Relaxed structures from a DFT study of gaseous SiHMe(OEt); name: ethoxohydrido(methyl)silicon

They can include metastable forms and fragments. An ion may have rearranged or come apart. Learned potentials proposed many of the starting structures.

The neutral form of SiHMe(OEt) (3 C, 9 H, 1 O and 1 Si atoms, doublet), relaxed in ωB97X-D3(BJ):
14
pbc="F F F"
Si -0.328 -1.519 -0.382
H -1.808 -1.359 -0.599
C 0.032 -2.535 1.144
H 1.116 -2.663 1.285
H -0.427 -3.532 1.059
H -0.378 -2.034 2.036
C 0.369 2.374 -0.213
C 0.063 1.093 -0.968
O 0.333 -0.026 -0.131
H -0.262 2.454 0.686
H 1.423 2.391 0.103
H 0.181 3.252 -0.852
H 0.683 1.025 -1.88
H -0.996 1.08 -1.288

The cation of SiHMe(OEt) (3 C, 9 H, 1 O and 1 Si atoms, charge +1, singlet), relaxed in ωB97X-D3(BJ):
14
pbc="F F F"
Si -0.336 1.062 -0.207
H -0.189 1.442 1.207
C -0.892 2.237 -1.467
H -1.896 2.61 -1.195
H -0.923 1.777 -2.466
H -0.216 3.109 -1.475
C 0.683 -1.489 1.474
C 0.461 -1.641 -0.012
O 0 -0.4 -0.639
H 1.461 -0.742 1.698
H 1.027 -2.452 1.881
H -0.246 -1.222 2.003
H 1.379 -1.907 -0.552
H -0.313 -2.383 -0.25

The anion of SiHMe(OEt) (3 C, 9 H, 1 O and 1 Si atoms, charge -1, singlet), relaxed in ωB97X-D3(BJ):
14
pbc="F F F"
Si 0.332 0.489 -1.917
H -0.831 1.485 -1.596
C -0.82 -1.093 -1.955
H -1.527 -1.188 -1.111
H -0.212 -2.015 -2.001
H -1.418 -1.053 -2.886
C 0.916 0.605 2.091
C 0.167 0.231 0.814
O 0.992 0.393 -0.298
H 0.279 0.469 2.985
H 1.816 -0.022 2.205
H 1.242 1.657 2.048
H -0.19 -0.819 0.902
H -0.745 0.86 0.72
